Relaxed structures: P-3m1 Ta2C(0001) on Pmmn Ag3Sn(100)

4 cells of Ta2C(0001) on 1 of Ag3Sn(100), with [1-100] along [001]; the film is strained by −3.0% and −3.9% in the plane and +2.5% along its normal. The learned potential PET-MAD placed the film on the substrate, for up to three pairs of terminations. DFT then relaxed up to 6 Å on each side of the interface, with the rest of the substrate held and the rest of the film rigid, and the same atoms of each slab alone.

The interface (15 Ag, 12 C, 5 Sn and 24 Ta atoms), relaxed in r2SCAN+rVV10:
56
Lattice="5.1652 0 0 0 6.0215 0 0 0 38.4" pbc="T T F"
Sn 0.898 0.003 6.817
Ag 3.447 1.488 7.073
Ag 0.903 3.01 7.058
Ag 3.447 4.535 7.074
Ag 4.311 0.001 9.421
Ag 1.71 1.463 9.414
Sn 4.273 3.013 9.433
Ag 1.707 4.561 9.414
Sn 0.869 0 11.822
Ag 3.425 1.506 11.822
Ag 0.894 3.011 11.822
Ag 3.425 4.516 11.822
Ag 4.259 0.002 14.209
Ag 1.721 1.499 14.215
Sn 4.27 3.013 14.199
Ag 1.721 4.527 14.215
Sn 0.825 0.004 16.577
Ag 3.429 1.529 16.598
Ag 0.9 3.015 16.599
Ag 3.429 4.501 16.598
Ta 4.263 0.005 18.991
Ta 1.695 1.521 18.998
Ta 4.277 3.015 19.008
Ta 1.695 4.51 18.998
C 0.835 0.005 20.271
C 3.42 1.512 20.276
C 0.834 3.015 20.279
C 3.42 4.519 20.276
Ta 2.562 0.005 21.554
Ta 5.144 1.509 21.558
Ta 2.561 3.016 21.557
Ta 5.144 4.522 21.557
Ta 4.301 0.005 24.024
Ta 1.718 1.51 24.024
Ta 4.301 3.015 24.024
Ta 1.718 4.521 24.024
C 0.858 0.006 25.318
C 3.441 1.511 25.318
C 0.858 3.017 25.318
C 3.441 4.522 25.318
Ta 2.58 0.006 26.611
Ta 5.163 1.511 26.611
Ta 2.58 3.017 26.611
Ta 5.163 4.522 26.611
Ta 4.309 0.006 29.065
Ta 1.726 1.512 29.065
Ta 4.309 3.017 29.065
Ta 1.726 4.522 29.065
C 0.867 0.007 30.369
C 3.45 1.512 30.369
C 0.867 3.018 30.369
C 3.45 4.523 30.369
Ta 2.59 0.009 31.674
Ta 0.007 1.514 31.674
Ta 2.59 3.019 31.674
Ta 0.007 4.525 31.674

The strained slab of P-3m1 Ta2C(0001) alone (12 C and 24 Ta atoms), relaxed in r2SCAN+rVV10:
36
Lattice="5.1652 0 0 0 6.0215 0 0 0 25.92" pbc="T T F"
Ta 4.283 0.009 6.656
Ta 1.7 1.515 6.656
Ta 4.283 3.02 6.656
Ta 1.7 4.526 6.656
C 0.84 0.009 7.921
C 3.423 1.515 7.921
C 0.84 3.02 7.921
C 3.423 4.526 7.921
Ta 2.563 0.009 9.193
Ta 5.145 1.514 9.193
Ta 2.563 3.02 9.193
Ta 5.145 4.525 9.193
Ta 4.305 0.009 11.666
Ta 1.722 1.515 11.666
Ta 4.305 3.02 11.666
Ta 1.722 4.526 11.666
C 0.862 0.01 12.96
C 3.445 1.516 12.96
C 0.862 3.021 12.96
C 3.445 4.527 12.96
Ta 2.584 0.011 14.254
Ta 0.001 1.516 14.254
Ta 2.584 3.021 14.254
Ta 0.001 4.527 14.254
Ta 4.313 0.011 16.708
Ta 1.73 1.516 16.708
Ta 4.313 3.022 16.708
Ta 1.73 4.527 16.708
C 0.871 0.012 18.012
C 3.454 1.517 18.012
C 0.871 3.022 18.012
C 3.454 4.528 18.012
Ta 2.594 0.013 19.316
Ta 0.011 1.519 19.316
Ta 2.594 3.024 19.316
Ta 0.011 4.529 19.316
